Relaxed surfaces of TiFeCoAl (F-43m)

Miller indices refer to the conventional cell with roughly a = 5.8 Å. A slab's termination, or an adsorbate's site, needn't be the most stable one. Unless it was free, the lattice is the bulk crystal's, which may come from another functional.

A (110) slab with NH added as an adsorbate (Al8Co8Fe8HNTi8), relaxed in RPBE with the first 16 atoms held:
34
Lattice="4.1371 5.8507 0 -4.1371 5.8507 0 0 0 20.9056" pbc="T T F"
Al 0 2.931 6.006
Al 0 8.782 6.006
Ti 0 5.846 6.113
Ti 0 11.697 6.113
Co -2.069 4.315 6.219
Co 2.069 4.315 6.219
Fe -2.069 7.384 6.202
Fe 2.069 7.384 6.202
Fe 0 4.405 8.136
Fe 0 10.256 8.136
Co 0 1.448 8.151
Al -2.069 5.854 8.171
Al 2.069 5.854 8.171
Co 0 7.299 8.151
Ti -2.069 8.772 8.166
Ti 2.069 8.772 8.166
Ti 0 0.039 10.198
Ti 0 5.805 10.215
Al 0 8.782 10.201
Al 0 2.926 10.259
Co -2.092 4.378 10.271
Co 2.092 4.378 10.271
Fe -2.044 7.326 10.286
Fe 2.043 7.326 10.286
Co 0 1.366 12.183
Fe 0 4.467 12.211
Co -0.001 7.232 12.238
Fe 0 10.308 12.267
Al -2.071 5.849 12.376
Al 2.071 5.849 12.377
Ti -2.05 8.771 12.357
Ti 2.051 8.771 12.357
N 0.001 8.771 13.379
H -0.004 8.765 14.404

A (110) slab with NH2 added as an adsorbate (Al8Co8Fe8H2NTi8), relaxed in RPBE with the first 16 atoms held:
35
Lattice="4.1371 5.8507 0 -4.1371 5.8507 0 0 0 20.9056" pbc="T T F"
Al 0 2.931 6.006
Al 0 8.782 6.006
Ti 0 5.846 6.113
Ti 0 11.697 6.113
Co -2.069 4.315 6.219
Co 2.069 4.315 6.219
Fe -2.069 7.384 6.202
Fe 2.069 7.384 6.202
Fe 0 4.405 8.136
Fe 0 10.256 8.136
Co 0 1.448 8.151
Al -2.069 5.854 8.171
Al 2.069 5.854 8.171
Co 0 7.299 8.151
Ti -2.069 8.772 8.166
Ti 2.069 8.772 8.166
Ti -4.13 5.848 10.22
Ti -0.006 5.859 10.238
Fe 2.066 7.336 10.247
Al -0.014 8.784 10.23
Al 0.016 2.934 10.259
Co -2.045 4.376 10.256
Co 2.054 4.373 10.261
Fe -2.064 7.322 10.266
Co -0.008 1.336 12.151
Co 0.008 7.245 12.181
Fe -0.011 10.32 12.18
Fe -0.017 4.339 12.344
Al 2.057 5.865 12.314
Ti 2.037 8.758 12.261
Al -2.042 5.838 12.37
Ti -2.023 8.802 12.428
N 0.886 3.581 14
H 0.299 2.926 14.523
H 1.212 4.279 14.673

A (110) slab with NH2 added as an adsorbate (Al8Co8Fe8H2NTi8), relaxed in RPBE with the first 16 atoms held:
35
Lattice="4.1371 5.8507 0 -4.1371 5.8507 0 0 0 20.9056" pbc="T T F"
Al 0 2.931 6.006
Al 0 8.782 6.006
Ti 0 5.846 6.113
Ti 0 11.697 6.113
Co -2.069 4.315 6.219
Co 2.069 4.315 6.219
Fe -2.069 7.384 6.202
Fe 2.069 7.384 6.202
Fe 0 4.405 8.136
Fe 0 10.256 8.136
Co 0 1.448 8.151
Al -2.069 5.854 8.171
Al 2.069 5.854 8.171
Co 0 7.299 8.151
Ti -2.069 8.772 8.166
Ti 2.069 8.772 8.166
Co -2.076 4.38 10.249
Co 2.076 4.366 10.233
Ti -0.005 5.837 10.224
Al 0.014 8.778 10.232
Al -0.012 2.924 10.255
Ti -4.13 5.846 10.25
Fe -2.089 7.331 10.273
Fe 2.081 7.332 10.272
Fe 0.011 4.513 12.17
Co 0.014 7.24 12.164
Fe -0.008 10.307 12.207
Co 0.033 1.515 12.316
Al 2.079 5.843 12.298
Ti -2.025 8.783 12.276
Al -2.086 5.88 12.374
Ti 2.045 8.784 12.408
N -0.884 2.254 13.977
H -0.303 2.899 14.518
H 2.939 7.383 14.63
